Relaxed point defects in TaAlO4 (C2/m)

Each is one defect in a periodic cell, named by the atoms that it adds and removes. Nearby atoms may have rearranged, and its site needn't be the most stable one. Unless it was free, the lattice is the bulk crystal's, which may come from another functional.

One interstitial Ta atom (Al16O64Ta17, charge +5), loosely relaxed in r2SCAN:
97
Lattice="1.9684 7.557 -6.1492 1.9684 -7.557 -6.1492 -10.1626 0 -6.1621" pbc="T T T"
Al -4.483 0.077 -16.501
O -6.257 0.069 -16.187
O -4.27 0.028 -14.492
Al -3.958 -1.876 -14.275
Al -3.908 1.934 -14.293
O -5.867 -1.873 -14.133
Ta -6.386 -3.778 -13.953
O 0.146 0.01 -14.039
O -5.783 1.905 -14.009
Ta -6.393 0.007 -13.946
Ta -6.402 3.779 -13.948
O -3.69 -1.952 -12.502
O 2.279 0.006 -12.453
O -3.407 2.401 -12.348
O -6.513 -3.779 -12.151
O -0.706 2.339 -12.188
O -0.562 -1.891 -12.12
O -6.554 -0.013 -12.146
O -6.544 3.778 -12.142
Ta -1.979 3.779 -11.615
Ta -3.929 -5.629 -10.722
Ta -3.929 -1.928 -10.721
O -4.369 0.003 -10.664
Ta 2.129 -0.002 -10.654
Ta -4.1 1.855 -10.583
Ta -4.1 5.702 -10.583
O -4.414 -3.779 -10.475
O 1.602 -1.873 -10.485
O 1.556 1.908 -10.54
Al -6.397 -3.779 -10.359
Al -6.451 -0.078 -10.352
O -4.476 3.778 -10.416
Al -0.311 -1.895 -10.326
Al -0.269 1.853 -10.26
Al -6.469 3.778 -10.34
O -2.169 2.289 -10.152
O -2.168 5.268 -10.152
O -5.978 -5.672 -10.137
O -8.21 -3.779 -10.068
O 0.042 -3.778 -10.098
O -5.978 -1.886 -10.136
O -0.017 0.025 -10.135
O -6.05 1.85 -10.142
O -8.235 3.779 -10.054
O -0.08 3.779 -10.147
O -6.049 5.707 -10.142
O -2.144 -5.667 -10.017
O -2.145 -1.889 -10.017
O -8.224 -0.068 -10.038
O -4.06 1.821 -8.514
O -4.061 5.736 -8.514
O -4.066 -5.701 -8.425
O -0.205 -5.691 -8.363
O -6.255 -3.779 -8.408
O 1.989 -3.779 -8.399
O -4.065 -1.856 -8.425
O -0.206 -1.866 -8.364
O 1.976 0.053 -8.414
O -0.268 1.882 -8.355
O -6.264 3.779 -8.408
O 1.957 3.779 -8.442
O -0.267 5.675 -8.354
O -6.239 -0.028 -8.343
O -1.774 -3.778 -8.068
Al 0.195 -3.778 -8.142
Al -5.876 -1.935 -8.145
Al 0.187 -0.007 -8.092
Al -5.926 1.876 -8.126
Al 0.159 3.779 -8.072
O -7.835 1.873 -7.983
Ta -2.259 -5.668 -7.929
O -7.751 -1.906 -7.86
Ta -2.259 -1.888 -7.929
O -1.823 -0.01 -7.889
O -1.803 3.779 -7.883
Ta -8.36 -0.007 -7.797
Ta -2.298 1.906 -7.732
Ta -2.298 5.652 -7.733
O -5.658 1.953 -6.353
O 0.297 -3.778 -6.339
O 0.311 -0.005 -6.303
O 0.316 3.779 -6.3
O -5.376 -2.402 -6.199
O -2.674 -2.338 -6.038
O -8.522 0.012 -5.996
O -2.531 1.891 -5.97
Ta 0.187 -3.779 -4.542
O -6.335 -0.003 -4.515
Ta 0.161 0.002 -4.504
Ta 0.145 3.778 -4.5
O -0.412 -1.908 -4.391
O -0.366 1.873 -4.336
Al -2.279 1.895 -4.177
Al -2.237 -1.852 -4.111
O -1.985 -0.025 -3.985
O 0.008 -0.053 -2.265
Al -1.782 0.007 -1.943

One interstitial Ta atom (Al16O64Ta17, charge +4, atomic moments summing to 0.8 μB), loosely relaxed in r2SCAN:
97
Lattice="1.9684 7.557 -6.1492 1.9684 -7.557 -6.1492 -10.1626 0 -6.1621" pbc="T T T"
Al -4.471 0.068 -16.494
O -6.252 0.058 -16.185
O -4.277 0.029 -14.482
Al -3.953 -1.876 -14.277
Al -3.908 1.936 -14.273
O -5.871 -1.876 -14.132
Ta -6.386 -3.778 -13.953
O 0.148 0.02 -14.048
O -5.801 1.905 -14.019
Ta -6.392 0.006 -13.942
Ta -6.409 3.779 -13.948
O -3.707 -1.95 -12.498
O 2.277 0.008 -12.451
O -3.44 2.355 -12.374
O -6.519 -3.779 -12.15
O -0.645 2.246 -12.151
O -0.537 -1.9 -12.13
O -6.563 -0.012 -12.143
O -6.538 3.778 -12.14
Ta -1.953 3.778 -11.652
Ta -3.931 -5.633 -10.712
Ta -3.93 -1.925 -10.712
O -4.396 -0.003 -10.658
Ta 2.131 -0.004 -10.651
Ta -4.067 1.846 -10.595
Ta -4.067 5.71 -10.596
O -4.422 -3.779 -10.468
O 1.613 -1.879 -10.483
O 1.565 1.904 -10.517
Al -6.4 -3.779 -10.353
O -4.445 3.778 -10.421
Al -0.315 -1.902 -10.327
Al -6.439 -0.068 -10.345
Al -0.281 1.826 -10.28
Al -6.449 3.778 -10.334
O -2.163 2.133 -10.168
O -0.104 3.779 -10.157
O -2.163 5.425 -10.168
O -5.99 -5.668 -10.129
O -8.22 -3.778 -10.069
O 0.049 -3.779 -10.104
O -5.99 -1.889 -10.128
O 0.002 0.004 -10.129
O -6.043 1.853 -10.128
O -8.228 3.779 -10.061
O -6.043 5.704 -10.128
O -2.145 -5.659 -10.026
O -2.145 -1.898 -10.026
O -8.221 -0.058 -10.035
O -4.067 1.827 -8.497
O -4.067 5.729 -8.497
O -4.07 -5.732 -8.44
O -0.209 -5.683 -8.359
O -6.267 -3.779 -8.404
O 1.99 -3.779 -8.401
O -0.208 -1.873 -8.359
O -4.07 -1.825 -8.439
O 1.977 0.039 -8.408
O -0.262 1.875 -8.363
O -6.265 3.779 -8.401
O 1.948 3.779 -8.439
O -0.262 5.683 -8.362
O -6.246 -0.029 -8.332
O -1.758 -3.779 -8.068
Al 0.19 -3.779 -8.14
Al -5.877 -1.936 -8.124
Al 0.18 -0.021 -8.095
Al -5.922 1.876 -8.128
Al 0.141 3.779 -8.096
O -7.839 1.876 -7.982
Ta -2.278 -5.656 -7.895
O -7.769 -1.905 -7.87
Ta -2.277 -1.9 -7.895
O -1.82 -0.02 -7.899
O -1.816 3.779 -7.939
Ta -8.36 -0.005 -7.793
Ta -2.296 1.897 -7.753
Ta -2.296 5.662 -7.752
O 0.298 -3.778 -6.333
O 0.309 -0.008 -6.302
O -5.675 1.95 -6.349
O 0.298 3.779 -6.316
O -5.409 -2.355 -6.225
O -2.614 -2.248 -6.002
O -8.531 0.011 -5.994
O -2.505 1.9 -5.981
Ta 0.173 -3.779 -4.536
O -6.365 0.003 -4.507
Ta 0.162 0.004 -4.501
Ta 0.151 3.778 -4.511
O -0.403 -1.904 -4.368
O -0.355 1.879 -4.334
Al -2.283 1.902 -4.177
Al -2.25 -1.826 -4.131
O -1.966 -0.004 -3.98
O 0.009 -0.039 -2.259
Al -1.789 0.021 -1.945

O in place of one Al atom (Al15O65Ta16, charge +1, atomic moments summing to 1.8 μB), loosely relaxed in r2SCAN:
96
Lattice="1.9684 7.557 -6.1492 1.9684 -7.557 -6.1492 -10.1626 0 -6.1621" pbc="T T T"
O -4.978 0 -17.056
O -6.206 0 -16.283
Al -3.921 -1.868 -14.277
O -4.287 -0.001 -14.278
Al -3.92 1.867 -14.277
O -5.892 -1.887 -14.164
O 0.177 0 -14.166
O -5.891 1.887 -14.164
Ta -6.375 -3.765 -13.928
Ta -6.328 0 -13.893
Ta -6.375 3.764 -13.928
O -3.801 -1.908 -12.46
O 2.213 0 -12.509
O -3.799 1.909 -12.46
O -6.543 -3.73 -12.13
O -0.433 -1.894 -12.141
O -6.598 0 -12.111
O -0.433 1.893 -12.141
O -6.541 3.727 -12.13
Ta -3.913 -1.891 -10.652
Ta 2.019 -0.001 -10.724
Ta -3.912 1.891 -10.654
Ta -3.94 -5.699 -10.64
Ta -3.941 5.697 -10.639
O -4.422 -3.748 -10.466
O 1.661 -1.898 -10.49
O -4.439 0 -10.493
O 1.661 1.897 -10.491
O -4.421 3.746 -10.459
Al -6.385 -3.7 -10.324
Al -0.317 -1.93 -10.337
Al -6.35 0 -10.317
Al -0.316 1.929 -10.337
Al -6.384 3.699 -10.323
O 0.072 -3.782 -10.109
O -6.024 -1.863 -10.064
O -2.12 -1.881 -10.057
O 0.064 0 -10.141
O -6.024 1.862 -10.064
O -2.12 1.881 -10.057
O 0.072 3.782 -10.109
O -2.133 -5.605 -10.036
O -5.948 -5.524 -10.025
O -8.197 -3.718 -10.04
O -8.215 -0.001 -9.994
O -8.197 3.718 -10.04
O -5.95 5.524 -10.026
O -2.134 5.605 -10.036
O 2.074 0 -8.496
O -4.067 -5.663 -8.371
O -0.185 -5.673 -8.372
O 2.003 -3.788 -8.402
O -4.056 -1.86 -8.39
O -0.162 -1.882 -8.375
O -4.055 1.857 -8.389
O -0.162 1.882 -8.375
O 2.003 3.787 -8.401
O -4.067 5.664 -8.37
O -0.186 5.672 -8.372
O -6.284 -3.742 -8.314
O -6.28 -0.001 -8.341
O -6.284 3.742 -8.312
Al 0.22 0 -8.151
Al 0.188 -3.781 -8.124
Al -5.868 -1.889 -8.085
Al -5.868 1.888 -8.086
Al 0.188 3.78 -8.124
O -1.75 -3.766 -7.97
Ta -8.364 0 -7.973
O -1.725 0 -7.972
O -1.75 3.766 -7.97
O -7.882 -1.85 -7.86
O -7.881 1.85 -7.862
Ta -2.274 -5.658 -7.802
Ta -2.258 -1.883 -7.794
Ta -2.258 1.883 -7.795
Ta -2.275 5.658 -7.802
O 0.348 -3.772 -6.314
O -5.758 -1.899 -6.298
O 0.403 0 -6.342
O -5.758 1.897 -6.299
O 0.348 3.772 -6.314
O -9.218 0.002 -6.053
O -2.42 -1.885 -5.994
O -2.42 1.884 -5.994
Ta 0.12 -0.001 -4.56
Ta 0.184 -3.768 -4.513
Ta 0.184 3.767 -4.513
O -0.328 -1.879 -4.346
O -6.211 0 -4.338
O -0.327 1.878 -4.346
Al -2.303 -1.913 -4.189
Al -2.303 1.912 -4.189
O -1.918 0 -3.997
O -0.004 0 -2.292
Al -1.84 0 -2.032

O in place of one Al atom (Al15O65Ta16, charge +3, atomic moments summing to 1.7 μB), loosely relaxed in r2SCAN:
96
Lattice="1.9684 7.557 -6.1492 1.9684 -7.557 -6.1492 -10.1626 0 -6.1621" pbc="T T T"
O -5.008 -0.019 -17.034
O -6.199 -0.007 -16.251
Al -3.899 -1.95 -14.217
O -5.856 -1.872 -14.169
O -4.213 -0.003 -14.231
O 0.166 -0.006 -14.168
O -5.859 1.866 -14.166
Al -3.901 1.945 -14.229
Ta -6.392 -3.767 -13.944
Ta -6.371 -0.004 -13.874
Ta -6.391 3.76 -13.946
O 2.209 -0.006 -12.507
O -3.796 -1.876 -12.438
O -3.798 1.865 -12.442
O -6.569 -3.701 -12.147
O -0.433 -1.901 -12.139
O -6.606 -0.004 -12.1
O -0.438 1.887 -12.14
O -6.57 3.703 -12.147
Ta -3.889 -5.719 -10.657
Ta 1.987 -0.007 -10.729
Ta -3.878 5.707 -10.655
Ta -3.908 -1.907 -10.613
Ta -3.909 1.895 -10.616
O -4.461 -3.78 -10.484
O 1.67 -1.903 -10.479
O -4.42 -0.005 -10.498
O 1.67 1.89 -10.483
O -4.463 3.77 -10.487
Al -6.421 -3.64 -10.358
Al -6.428 3.623 -10.363
Al -0.321 -1.947 -10.336
Al -6.329 -0.005 -10.314
Al -0.319 1.933 -10.337
O -2.113 -5.643 -10.053
O 0.073 -3.791 -10.111
O -6.024 -1.852 -10.059
O -2.122 -1.912 -10.06
O 0.051 -0.006 -10.149
O -6.026 1.844 -10.056
O -2.122 1.901 -10.063
O 0.076 3.779 -10.112
O -2.108 5.629 -10.053
O -5.953 -5.5 -10.03
O -8.203 -3.711 -10.028
O -8.207 0 -10.007
O -8.205 3.698 -10.029
O -5.962 5.478 -10.019
O 2.06 -0.004 -8.476
O -0.194 -5.681 -8.366
O -4.074 -5.637 -8.401
O 1.997 -3.785 -8.4
O -4.052 -1.871 -8.404
O -0.171 -1.887 -8.378
O -4.05 1.864 -8.409
O -0.172 1.874 -8.378
O 1.997 3.77 -8.401
O -4.074 5.624 -8.4
O -0.193 5.668 -8.367
O -6.277 -3.748 -8.326
O -6.256 -0.004 -8.344
O -6.274 3.743 -8.329
Al 0.191 -0.007 -8.153
Al 0.181 -3.787 -8.124
Al -5.853 -1.884 -8.08
Al -5.85 1.875 -8.08
Al 0.182 3.773 -8.124
O -1.753 -3.778 -7.977
Ta -8.348 -0.003 -8.036
O -1.741 -0.007 -7.987
O -1.751 3.765 -7.979
Ta -2.275 -5.664 -7.797
O -7.876 -1.851 -7.824
Ta -2.25 -1.894 -7.785
O -7.878 1.844 -7.817
Ta -2.249 1.881 -7.785
Ta -2.272 5.653 -7.793
O 0.342 -3.776 -6.317
O -5.708 -1.916 -6.305
O 0.385 -0.005 -6.349
O -5.71 1.906 -6.305
O 0.342 3.763 -6.317
O -2.404 -1.89 -5.988
O -9.233 -0.029 -5.986
O -2.405 1.877 -5.99
Ta 0.108 -0.007 -4.574
Ta 0.175 -3.772 -4.523
Ta 0.172 3.759 -4.523
O -6.275 -0.012 -4.355
O -0.314 -1.883 -4.33
O -0.317 1.87 -4.332
Al -2.279 -1.916 -4.186
Al -2.282 1.903 -4.187
O -1.904 -0.006 -3.995
O 0.001 -0.004 -2.25
Al -1.844 -0.006 -2.029

O in place of one Al atom (Al15O65Ta16, charge -1), loosely relaxed in r2SCAN:
96
Lattice="1.9684 7.557 -6.1492 1.9684 -7.557 -6.1492 -10.1626 0 -6.1621" pbc="T T T"
O -6.41 0.242 -16.12
Al -3.938 -1.803 -14.26
O -4.327 -0.014 -14.272
Al -3.946 1.801 -14.336
O -5.892 -1.895 -14.218
O 0.184 -0.001 -14.136
O -5.882 1.911 -14.116
Ta -6.372 -3.761 -13.95
Ta -6.365 0.013 -13.996
Ta -6.359 3.766 -13.967
O -3.753 -1.951 -12.471
O 2.295 0.019 -12.45
O -3.778 1.952 -12.48
O -6.578 -0.011 -12.164
O -6.542 3.777 -12.162
O -6.493 -3.73 -12.147
O -0.474 -1.875 -12.138
O -0.479 1.893 -12.14
O -6.831 6.765 -10.9
Ta -3.902 -1.892 -10.672
Ta -3.928 1.895 -10.69
Ta -3.853 5.672 -10.698
Ta -4.009 -5.717 -10.642
Ta 2.079 0.039 -10.629
O 1.625 -1.888 -10.463
O -4.433 0.01 -10.513
O 1.571 1.93 -10.472
O -4.446 3.764 -10.456
O -4.355 -3.729 -10.446
Al -6.368 -0.012 -10.374
Al -6.395 3.682 -10.366
Al -6.336 -3.776 -10.322
Al -0.318 -1.875 -10.32
Al -0.339 1.913 -10.33
O -5.948 5.582 -10.235
O -5.92 -5.568 -10.087
O -8.19 -3.783 -10.082
O 0.044 -3.765 -10.087
O -6.002 -1.879 -10.113
O 0.007 0.014 -10.081
O -6.033 1.862 -10.114
O -8.211 3.737 -10.078
O 0.049 3.798 -10.084
O -2.162 -5.598 -10.013
O -2.12 -1.858 -10.04
O -8.216 -0.004 -10.008
O -2.147 1.909 -10.046
O -2.088 5.574 -10.037
O -4.082 -5.714 -8.363
O -6.267 -3.762 -8.353
O 1.992 -3.775 -8.383
O -4.062 -1.852 -8.395
O -6.263 0.002 -8.372
O -4.085 1.881 -8.385
O -6.276 3.791 -8.404
O 1.996 3.788 -8.398
O -4.091 5.663 -8.428
O -0.194 -5.661 -8.343
O -0.207 -1.883 -8.332
O 1.936 -0.019 -8.347
O -0.216 1.906 -8.339
O -0.192 5.676 -8.324
Al -5.879 -1.908 -8.156
Al 0.164 -3.771 -8.113
O -7.84 -1.895 -8.056
Al 0.151 0.013 -8.114
Al -5.894 1.898 -8.11
Al 0.171 3.786 -8.117
O -1.786 -3.766 -7.952
O -1.787 0.015 -7.961
O -1.788 3.785 -7.95
Ta -8.318 -0.029 -7.879
O -7.871 1.87 -7.935
Ta -2.298 -5.662 -7.808
Ta -2.279 -1.88 -7.782
Ta -2.295 1.9 -7.781
Ta -2.299 5.674 -7.799
O -5.732 -1.928 -6.358
O 0.32 -3.762 -6.305
O 0.279 0.019 -6.288
O -5.812 1.92 -6.315
O 0.314 3.776 -6.306
O -2.418 -1.867 -5.972
O -8.366 -0.322 -5.994
O -2.444 1.892 -5.972
Ta 0.176 -3.778 -4.497
Ta 0.131 0.018 -4.495
Ta 0.152 3.791 -4.501
O -0.322 -1.878 -4.3
O -6.073 -0.048 -4.335
O -0.35 1.9 -4.304
Al -2.265 -1.897 -4.159
Al -2.335 1.912 -4.158
O -1.915 0.003 -3.933
O 0.032 0.015 -2.207
Al -1.81 0.01 -1.942

O in place of one Al atom (Al15O65Ta16, charge -3), loosely relaxed in r2SCAN:
96
Lattice="1.9684 7.557 -6.1492 1.9684 -7.557 -6.1492 -10.1626 0 -6.1621" pbc="T T T"
O -6.327 0.003 -16.169
Al -3.984 -1.826 -14.309
Al -3.983 1.827 -14.309
O -5.936 -1.918 -14.161
O -4.342 -0.001 -14.243
O -5.935 1.918 -14.159
O 0.183 -0.001 -14.111
Ta -6.354 0 -14.024
Ta -6.383 -3.783 -13.937
Ta -6.384 3.783 -13.936
O -3.83 -1.95 -12.478
O 2.309 -0.001 -12.471
O -3.828 1.948 -12.477
O -0.465 -1.898 -12.167
O -6.587 0 -12.188
O -0.464 1.896 -12.166
O -6.535 -3.785 -12.132
O -6.537 3.786 -12.132
Ta -4.105 -5.826 -10.653
Ta -3.94 -1.919 -10.681
Ta -3.94 1.92 -10.681
Ta -4.107 5.825 -10.652
Ta 2.144 0 -10.64
O -4.392 -3.756 -10.455
O 1.618 -1.904 -10.476
O -4.457 0 -10.51
O 1.617 1.903 -10.476
O -4.392 3.753 -10.456
Al -0.331 -1.882 -10.358
Al -6.377 0 -10.393
Al -0.332 1.881 -10.357
Al -6.357 -3.756 -10.303
Al -6.356 3.756 -10.303
O 0.037 -3.764 -10.101
O -8.216 -3.746 -10.072
O -6.035 -1.882 -10.109
O -2.143 -1.872 -10.05
O -8.251 0.001 -10.08
O 0.012 -0.001 -10.105
O -6.036 1.883 -10.109
O -2.142 1.872 -10.051
O -8.216 3.745 -10.073
O 0.037 3.764 -10.101
O -5.986 -5.522 -10.024
O -2.205 -5.442 -10.005
O -2.205 5.443 -10.005
O -5.988 5.522 -10.024
O -0.21 -5.66 -8.364
O 1.974 -3.793 -8.396
O -4.094 -1.859 -8.382
O -0.212 -1.889 -8.351
O -6.288 0 -8.39
O 1.939 -0.002 -8.383
O -4.093 1.858 -8.382
O -0.211 1.887 -8.351
O 1.974 3.792 -8.395
O -0.21 5.659 -8.364
O -4.13 -5.64 -8.32
O -6.314 -3.727 -8.308
O -6.315 3.726 -8.307
O -4.13 5.642 -8.32
Al 0.15 -3.775 -8.121
Al -5.915 -1.882 -8.105
Al 0.151 -0.001 -8.148
Al -5.915 1.882 -8.105
Al 0.15 3.775 -8.121
O -7.907 -1.877 -8.038
O -1.791 0 -7.98
O -7.908 1.876 -8.034
Ta -2.332 -5.663 -7.855
O -1.78 -3.756 -7.918
Ta -8.371 -0.001 -7.929
O -1.779 3.755 -7.918
Ta -2.332 5.662 -7.856
Ta -2.302 -1.887 -7.794
Ta -2.302 1.887 -7.794
O 0.325 -3.765 -6.307
O -5.805 -1.902 -6.312
O 0.252 0 -6.319
O -5.801 1.902 -6.312
O 0.325 3.766 -6.307
O -8.293 -0.004 -6.079
O -2.473 -1.862 -5.984
O -2.474 1.861 -5.984
O -7.22 -0.001 -5.113
Ta 0.155 -3.777 -4.498
Ta 0.08 0 -4.523
Ta 0.156 3.776 -4.498
O -0.378 -1.889 -4.329
O -0.378 1.888 -4.329
Al -2.399 -1.929 -4.171
Al -2.398 1.928 -4.171
O -1.98 0 -3.956
O -5.492 -0.001 -3.902
O -0.027 -0.002 -2.253
Al -1.853 -0.001 -1.964

O in place of one Al atom (Al15O65Ta16, charge +2, atomic moments summing to 0.9 μB), loosely relaxed in r2SCAN:
96
Lattice="1.9684 7.557 -6.1492 1.9684 -7.557 -6.1492 -10.1626 0 -6.1621" pbc="T T T"
O -5.015 -0.021 -17.049
O -6.204 -0.016 -16.275
O -4.27 -0.005 -14.276
Al -3.915 1.886 -14.262
O -5.875 -1.89 -14.167
Al -3.91 -1.891 -14.234
O 0.171 -0.007 -14.17
O -5.887 1.881 -14.163
Ta -6.389 -3.769 -13.928
Ta -6.336 -0.002 -13.889
Ta -6.383 3.761 -13.931
O 2.199 -0.003 -12.509
O -3.795 -1.914 -12.444
O -3.809 1.92 -12.45
O -6.553 -3.721 -12.129
O -0.435 -1.9 -12.138
O -6.592 -0.008 -12.109
O -0.428 1.89 -12.139
O -6.563 3.713 -12.13
Ta 1.986 -0.002 -10.727
Ta -3.93 -5.718 -10.636
Ta -3.907 -1.904 -10.627
Ta -3.911 1.897 -10.638
Ta -3.886 5.694 -10.649
O -4.432 -3.772 -10.48
O 1.665 -1.903 -10.485
O -4.414 0 -10.495
O 1.672 1.895 -10.483
O -4.464 3.773 -10.462
Al -6.391 -3.695 -10.325
Al -0.321 -1.944 -10.335
Al -6.324 -0.012 -10.322
Al -0.321 1.939 -10.339
Al -6.42 3.635 -10.337
O 0.051 -0.003 -10.151
O 0.07 -3.789 -10.109
O -6.017 -1.866 -10.06
O -2.118 -1.898 -10.054
O -6.025 1.844 -10.06
O -2.123 1.902 -10.063
O 0.08 3.782 -10.11
O -2.135 -5.626 -10.04
O -5.949 -5.527 -10.019
O -8.193 -3.713 -10.028
O -8.205 -0.004 -10.015
O -8.206 3.697 -10.03
O -5.955 5.482 -10.016
O -2.111 5.606 -10.049
O 2.075 -0.006 -8.495
O -4.069 -5.661 -8.37
O -0.188 -5.679 -8.373
O 1.999 -3.789 -8.396
O -4.05 -1.873 -8.397
O -0.163 -1.884 -8.377
O -6.259 -0.007 -8.355
O -4.053 1.869 -8.396
O -0.165 1.878 -8.382
O 2.003 3.785 -8.398
O -4.069 5.643 -8.386
O -0.185 5.671 -8.368
O -6.283 -3.745 -8.309
O -6.281 3.74 -8.322
Al 0.211 -0.002 -8.154
Al 0.185 -3.788 -8.121
Al -5.857 -1.895 -8.086
Al -5.855 1.878 -8.077
Al 0.188 3.778 -8.123
O -1.749 -3.771 -7.971
Ta -8.346 -0.003 -8.043
O -1.728 -0.002 -7.983
O -1.748 3.765 -7.973
Ta -2.271 -5.662 -7.799
Ta -2.251 -1.886 -7.79
O -7.876 -1.847 -7.825
O -7.879 1.842 -7.83
Ta -2.254 1.88 -7.792
Ta -2.27 5.654 -7.797
O 0.347 -3.775 -6.312
O -5.717 -1.908 -6.306
O 0.396 0 -6.349
O -5.742 1.882 -6.295
O 0.343 3.765 -6.313
O -2.406 -1.885 -5.99
O -9.242 -0.025 -6.013
O -2.416 1.879 -5.993
Ta 0.109 -0.001 -4.573
Ta 0.187 -3.769 -4.513
Ta 0.172 3.757 -4.515
O -0.318 -1.879 -4.337
O -6.248 -0.024 -4.349
O -0.329 1.872 -4.339
Al -2.282 -1.917 -4.186
Al -2.306 1.907 -4.188
O -1.912 -0.006 -3.999
O 0 -0.002 -2.269
Al -1.843 -0.003 -2.032

O in place of one Al atom (Al15O65Ta16, charge -2, atomic moments summing to 0.8 μB), loosely relaxed in r2SCAN:
96
Lattice="1.9684 7.557 -6.1492 1.9684 -7.557 -6.1492 -10.1626 0 -6.1621" pbc="T T T"
O -6.335 -0.005 -16.123
Al -3.944 -1.805 -14.313
Al -3.944 1.805 -14.313
O -5.897 -1.913 -14.152
O -4.319 0 -14.23
O -5.898 1.913 -14.154
O 0.177 -0.001 -14.137
Ta -6.345 0 -14.005
Ta -6.36 -3.77 -13.921
Ta -6.36 3.771 -13.921
O -3.785 -1.954 -12.473
O 2.287 -0.002 -12.455
O -3.786 1.955 -12.473
O -6.575 0 -12.173
O -6.505 -3.778 -12.119
O -0.446 -1.886 -12.124
O -0.446 1.883 -12.125
O -6.505 3.774 -12.119
Ta -3.912 -1.889 -10.679
Ta -3.912 1.887 -10.68
Ta -4.004 -5.701 -10.62
Ta 2.138 -0.002 -10.619
Ta -4.003 5.698 -10.62
O -4.438 -0.001 -10.515
O -4.373 -3.718 -10.429
O 1.629 -1.906 -10.448
Al -6.365 0 -10.388
O 1.63 1.903 -10.448
O -4.373 3.716 -10.428
Al -6.339 -3.758 -10.292
Al -0.312 -1.882 -10.316
Al -0.312 1.88 -10.316
Al -6.338 3.757 -10.291
O 0.051 -3.77 -10.077
O -8.194 -3.745 -10.055
O -6.019 -1.875 -10.101
O -8.236 0 -10.055
O 0.022 -0.001 -10.073
O -6.018 1.874 -10.101
O -8.194 3.746 -10.056
O 0.052 3.767 -10.077
O -5.918 -5.548 -10.043
O -2.161 -5.534 -9.994
O -2.126 -1.869 -10.033
O -2.126 1.867 -10.033
O -5.917 5.548 -10.044
O -2.161 5.532 -9.994
O 1.999 -3.791 -8.38
O -4.079 -1.854 -8.366
O -6.261 -0.001 -8.4
O 1.949 -0.001 -8.362
O -4.078 1.853 -8.366
O 1.999 3.789 -8.38
O -4.076 -5.661 -8.324
O -0.191 -5.668 -8.347
O -6.293 -3.721 -8.316
O -0.201 -1.893 -8.329
O -0.201 1.891 -8.329
O -6.291 3.723 -8.317
O -4.076 5.661 -8.325
O -0.191 5.665 -8.347
Al 0.174 -3.777 -8.105
Al -5.895 -1.87 -8.101
Al 0.164 -0.001 -8.125
Al -5.894 1.87 -8.102
Al 0.174 3.775 -8.105
O -7.902 -1.861 -7.971
Ta -8.359 0.002 -7.993
O -1.784 -0.001 -7.954
O -7.897 1.863 -7.98
O -1.77 -3.766 -7.927
O -1.77 3.764 -7.927
Ta -2.287 -5.662 -7.792
Ta -2.289 -1.888 -7.778
Ta -2.289 1.887 -7.778
Ta -2.287 5.661 -7.792
O 0.336 -3.784 -6.293
O -5.824 -1.865 -6.293
O 0.268 -0.001 -6.312
O -5.826 1.864 -6.293
O 0.335 3.782 -6.293
O -9.196 0.042 -6.137
O -2.461 -1.89 -5.972
O -7.872 0.007 -5.956
O -2.461 1.888 -5.972
Ta 0.175 -3.785 -4.486
Ta 0.074 -0.002 -4.52
Ta 0.175 3.782 -4.486
O -0.364 -1.897 -4.333
O -0.364 1.894 -4.332
Al -2.341 -1.922 -4.161
O -5.963 -0.001 -4.168
Al -2.342 1.92 -4.161
O -1.973 -0.001 -3.973
O -0.037 -0.004 -2.349
Al -1.827 -0.001 -1.952

O in place of one Al atom (Al15O65Ta16, charge -4, atomic moments summing to 0.9 μB), loosely relaxed in r2SCAN:
96
Lattice="1.9684 7.557 -6.1492 1.9684 -7.557 -6.1492 -10.1626 0 -6.1621" pbc="T T T"
O -6.362 0.004 -16.107
Al -3.982 -1.806 -14.326
Al -3.982 1.806 -14.326
O -5.935 -1.915 -14.152
O -4.356 0 -14.23
O -5.935 1.915 -14.151
O 0.183 0 -14.137
Ta -6.373 0 -13.996
Ta -6.379 -3.788 -13.923
Ta -6.379 3.788 -13.923
O -3.814 -1.963 -12.485
O 2.243 0.002 -12.463
O -3.813 1.962 -12.485
O -0.477 -1.895 -12.178
O -6.569 -0.001 -12.159
O -0.478 1.896 -12.178
O -6.545 -3.75 -12.119
O -6.544 3.753 -12.12
Ta -4.09 -5.861 -10.714
Ta -3.946 -1.927 -10.684
Ta -3.946 1.927 -10.684
Ta -4.091 5.86 -10.715
Ta 2.133 0.001 -10.631
O 1.61 -1.907 -10.467
O -4.448 0 -10.508
O 1.608 1.907 -10.467
O -4.409 -3.755 -10.436
Al -0.337 -1.884 -10.366
Al -0.337 1.884 -10.366
O -4.409 3.755 -10.436
Al -6.341 -3.781 -10.296
Al -6.391 0 -10.342
Al -6.341 3.78 -10.295
O -5.966 -5.583 -10.066
O 0.041 -3.765 -10.094
O -8.214 -3.742 -10.059
O -6.031 -1.88 -10.087
O -2.145 -1.882 -10.053
O -8.227 0 -10.095
O 0.006 0 -10.099
O -6.033 1.88 -10.087
O -2.145 1.882 -10.053
O -8.214 3.739 -10.058
O 0.041 3.766 -10.094
O -5.966 5.582 -10.064
O -2.2 -5.395 -9.979
O -2.2 5.395 -9.98
O -4.126 -5.78 -8.373
O -0.208 -5.656 -8.354
O 1.978 -3.798 -8.384
O -4.085 -1.862 -8.389
O 1.918 -0.001 -8.352
O -4.086 1.861 -8.389
O 1.978 3.798 -8.384
O -0.208 5.657 -8.354
O -4.126 5.78 -8.372
O -6.307 -3.763 -8.344
O -0.218 -1.891 -8.345
O -6.261 0 -8.327
O -0.218 1.892 -8.345
O -6.309 3.76 -8.343
Al 0.149 -3.778 -8.116
Al -5.911 -1.884 -8.096
Al 0.138 0 -8.121
Al -5.911 1.883 -8.093
Al 0.148 3.778 -8.116
O -1.798 0 -7.983
Ta -2.329 -5.671 -7.875
O -1.788 -3.755 -7.899
O -7.862 -1.877 -7.925
O -7.865 1.874 -7.911
O -1.788 3.756 -7.899
Ta -2.329 5.672 -7.875
Ta -2.303 -1.888 -7.79
Ta -2.303 1.889 -7.79
Ta -8.412 -0.004 -7.69
O 0.326 -3.767 -6.301
O -5.712 -2.091 -6.321
O 0.235 0.001 -6.3
O -5.708 2.092 -6.319
O 0.326 3.768 -6.301
O -9.105 -0.025 -6.084
O -2.482 -1.856 -5.98
O -2.483 1.856 -5.98
O -6.962 0 -5.464
Ta 0.156 -3.772 -4.49
Ta 0.131 0 -4.479
Ta 0.156 3.771 -4.49
O -0.379 -1.893 -4.331
O -0.38 1.894 -4.332
Al -2.4 -1.91 -4.167
O -5.182 -0.001 -4.219
Al -2.4 1.911 -4.167
O -1.988 0 -3.943
O -0.012 0.002 -2.315
Al -1.819 0.001 -1.962
